Relaxed structures from a DFT study of gaseous GaMe2(GeH3); name: (germyl)dimethylgallium

They can include metastable forms and fragments. An ion may have rearranged or come apart. Learned potentials proposed many of the starting structures.

The neutral form of GaMe2(GeH3) (2 C, 1 Ga, 1 Ge and 9 H atoms, singlet), relaxed in ωB97X-D3(BJ):
13
pbc="F F F"
Ga 0.065 0.02 0.179
C 1.479 -1.191 0.82
H 1.932 -0.857 1.766
H 1.058 -2.199 0.977
H 2.275 -1.3 0.066
C -0.548 1.518 1.3
H 0.219 2.312 1.287
H -1.495 1.96 0.958
H -0.661 1.202 2.35
Ge -0.904 -0.322 -2.025
H -2.446 -0.293 -1.993
H -0.478 0.801 -2.996
H -0.496 -1.651 -2.69

The cation of GaMe2(GeH3) (2 C, 1 Ga, 1 Ge and 9 H atoms, charge +1, doublet), relaxed in ωB97X-D3(BJ):
13
pbc="F F F"
Ga 0.287 0.114 0.541
C 1.668 -1.231 0.586
H 2.318 -1.058 1.459
H 1.215 -2.232 0.663
H 2.273 -1.189 -0.332
C -0.698 1.636 1.2
H -0.209 2.02 2.11
H -0.728 2.431 0.44
H -1.73 1.338 1.441
Ge -1.008 -0.431 -1.831
H -2.455 -0.063 -1.521
H -0.225 0.571 -2.678
H -0.707 -1.905 -2.079

The anion of GaMe2(GeH3) (2 C, 1 Ga, 1 Ge and 9 H atoms, charge -1, doublet), relaxed in ωB97X-D3(BJ):
13
pbc="F F F"
Ga -0.414 -0.408 0.546
C 1.454 -1.151 0.837
H 1.691 -1.22 1.913
H 1.573 -2.156 0.398
H 2.204 -0.485 0.369
C -0.557 1.482 1.275
H 0.208 2.129 0.805
H -1.546 1.929 1.077
H -0.387 1.5 2.366
Ge -0.936 -0.398 -1.879
H -2.361 0.121 -2.27
H -0.028 0.453 -2.849
H -0.901 -1.795 -2.586

The neutral form of GaMe(GeH3) (1 C, 1 Ga, 1 Ge and 6 H atoms, doublet), relaxed in ωB97X-D3(BJ):
9
pbc="F F F"
Ga -0.842 0.707 0.371
C 0.559 0.661 1.78
H 0.335 1.304 2.631
H 0.67 -0.369 2.134
H 1.515 0.966 1.343
Ge -0.579 -0.594 -1.701
H -1.683 -1.664 -1.777
H -0.75 0.31 -2.933
H 0.774 -1.32 -1.847

The cation of GaMe(GeH3) (1 C, 1 Ga, 1 Ge and 6 H atoms, charge +1, singlet), relaxed in ωB97X-D3(BJ):
9
pbc="F F F"
Ga 0.068 0.077 0.208
C 0.62 0.704 1.933
H -0.136 1.38 2.342
H 0.747 -0.143 2.613
H 1.569 1.239 1.848
Ge -0.635 -0.721 -1.98
H -1.886 -1.541 -1.699
H -0.891 0.547 -2.782
H 0.544 -1.543 -2.482

The anion of GaMe(GeH3) (1 C, 1 Ga, 1 Ge and 6 H atoms, charge -1, singlet), relaxed in ωB97X-D3(BJ):
9
pbc="F F F"
Ga 0.193 -1.343 -1.132
C -1.596 -0.584 -0.377
H -1.594 -0.588 0.722
H -2.464 -1.156 -0.723
H -1.725 0.462 -0.69
Ge 1.54 0.44 0.224
H 1.043 1.937 0.194
H 1.52 0.175 1.778
H 3.083 0.657 0.004
